Computed properties of CdSn4O5 (I-4m2)

CdSn4O5 was derived from CdZn4O5 (I-4m2; itself a constructed crystal) by replacing Zn by Sn.

The geometry is from PBEsol (our DFT code, 420 eV cutoff) under symmetry constraints. Single-point runs followed with mTASK (VASP).

Computing times, on virtual CPUs of a shared AMD EPYC server
Method | k-points | One run
PBEsol (our DFT code) | 10×10×10 | 2.3 min on 1 CPU
mTASK (VASP) | 10×10×10 | not given
HSE06 (VASP) | 6×6×6 | not given
One run is the wall time to compute the 10-atom cell from scratch, at fixed geometry with those k-points, plus any analysis of its bands, orbitals and charges, which differs between methods.

A machine-learned potential finds that this structure, once disturbed, distorts and gains at least 157 meV per atom. mTASK is a more strongly nonlocal form of the meta-GGA TASK, made for the gaps of low-dimensional materials. The density of states is a broadened average over interpolated bands, and can be 20% or more from the value at the Fermi level itself.

Formation energy (eV/atom): PBEsol gives −0.903
Volume per atom (Å³): PBEsol gives 18.38
Density of states at E_F (states/eV per atom): PBEsol gives 0.23, mTASK gives 0.35
Highest phonon at Γ (cm⁻¹): PBEsol gives 357

It has no band gap in PBEsol, and the states at the Fermi level are mainly Sn p and O p. Local-orbital LDA in the program CP2K has no result, as it relaxes the crystal to another structure. r2SCAN in our DFT code has no result, as it relaxes the crystal to another structure.

At 0 K, PBEsol finds it unstable, with imaginary vibration at the zone centre (down to 94i cm⁻¹).

The crystal is tetragonal (I-4m2). Its primitive cell in fractional coordinates:
a, b, c = 3.606, 3.606, 14.36 Å; α, β, γ = 97.21°, 82.79°, 90°
O 0.25 0.25 0.5
O 0.0478 0.4522 0.9044
O 0.4522 0.0478 0.0956
O 0.6315 0.8685 0.737
O 0.8685 0.6315 0.263
Sn 0.2004 0.7996 0.5991
Sn 0.7996 0.2004 0.4009
Sn 0.4094 0.5906 0.1811
Sn 0.5906 0.4094 0.8189
Cd 0 0 0